Relaxed structures: Cmcm YGe(010) on Cmcm YSi(010)

1 cell of YGe(010) on 1 of YSi(010), with [001] along [001]; the film is strained by +0.0% and −2.7% in the plane and +0.5% along its normal. The learned potential PET-MAD placed the film on the substrate, for up to three pairs of terminations. DFT then relaxed up to 6 Å on each side of the interface, with the rest of the substrate held and the rest of the film rigid, and the same atoms of each slab alone.

The interface (6 Ge, 6 Si and 12 Y atoms), relaxed in r2SCAN+rVV10:
24
Lattice="3.8368 0 0 0 4.2762 0 0 0 43.2" pbc="T T F"
Y 2.869 0.006 6.923
Si 0.952 2.142 7.525
Si 2.872 2.14 9.102
Y 0.956 0 9.809
Y 2.878 2.138 12.104
Si 0.959 0 12.784
Si 2.878 0 14.379
Y 0.959 2.138 15.059
Y 2.878 4.275 17.353
Si 0.96 2.136 18.044
Si 2.879 2.135 19.652
Y 0.961 4.274 20.316
Y 2.882 2.134 22.653
Ge 0.964 4.271 23.274
Ge 2.883 4.271 25.067
Y 0.964 2.133 25.661
Y 2.882 4.27 28.03
Ge 0.964 2.132 28.62
Ge 2.882 2.132 30.426
Y 0.964 4.27 31.016
Y 2.88 2.133 33.383
Ge 0.959 4.272 33.987
Ge 2.876 4.275 35.82
Y 0.957 2.139 36.289

The slab of Cmcm YSi(010) alone (6 Si and 6 Y atoms), relaxed in r2SCAN+rVV10:
12
Lattice="3.8368 0 0 0 4.2762 0 0 0 26.88" pbc="T T F"
Y 2.869 0.006 6.777
Si 0.952 2.142 7.378
Si 2.872 2.14 8.955
Y 0.956 0 9.663
Y 2.878 2.138 11.957
Si 0.959 0 12.637
Si 2.878 0 14.233
Y 0.959 2.138 14.913
Y 2.878 0 17.234
Si 0.96 2.138 17.908
Si 2.877 2.139 19.525
Y 0.959 0.001 20.105

The strained slab of Cmcm YGe(010) alone (6 Ge and 6 Y atoms), relaxed in r2SCAN+rVV10:
12
Lattice="3.8368 0 0 0 4.2762 0 0 0 26.88" pbc="T T F"
Y 2.881 2.131 6.677
Ge 0.962 4.269 7.113
Ge 2.881 4.269 8.977
Y 0.963 2.13 9.549
Y 2.882 4.267 11.946
Ge 0.964 2.129 12.536
Ge 2.883 2.129 14.343
Y 0.964 4.267 14.932
Y 2.88 2.13 17.299
Ge 0.959 4.269 17.903
Ge 2.877 4.272 19.736
Y 0.957 2.136 20.206

The interface (6 Ge, 6 Si and 12 Y atoms), relaxed in r2SCAN+rVV10:
24
Lattice="3.8368 0 0 0 4.2762 0 0 0 43.2" pbc="T T F"
Y 2.869 0.006 6.539
Si 0.952 2.142 7.141
Si 2.872 2.14 8.718
Y 0.956 0 9.425
Y 2.878 2.138 11.72
Si 0.959 0 12.4
Si 2.878 0 13.995
Y 0.959 2.138 14.675
Y 2.882 0.002 16.971
Si 0.964 2.14 17.665
Si 2.883 2.141 19.253
Y 0.965 0.003 19.931
Ge 0.97 0.006 22.703
Y 2.891 2.144 22.669
Y 0.995 0.007 25.475
Ge 2.913 2.145 26.072
Ge 0.995 2.146 27.869
Y 2.914 0.008 28.458
Y 0.995 2.146 30.844
Ge 2.914 0.007 31.433
Ge 0.995 0.008 33.207
Y 2.913 2.144 33.831
Y 0.989 0.007 36.425
Ge 2.908 2.145 36.664

The strained slab of Cmcm YGe(010) alone (6 Ge and 6 Y atoms), relaxed in r2SCAN+rVV10:
12
Lattice="3.8368 0 0 0 4.2762 0 0 0 28" pbc="T T F"
Ge 1.002 0.009 6.99
Y 2.921 2.147 7.183
Y 1.007 0.009 9.794
Ge 2.925 2.147 10.457
Ge 1.007 2.147 12.222
Y 2.926 0.009 12.811
Y 1.007 2.147 15.197
Ge 2.926 0.009 15.787
Ge 1.007 0.009 17.561
Y 2.924 2.146 18.184
Y 1.001 0.009 20.778
Ge 2.92 2.146 21.017
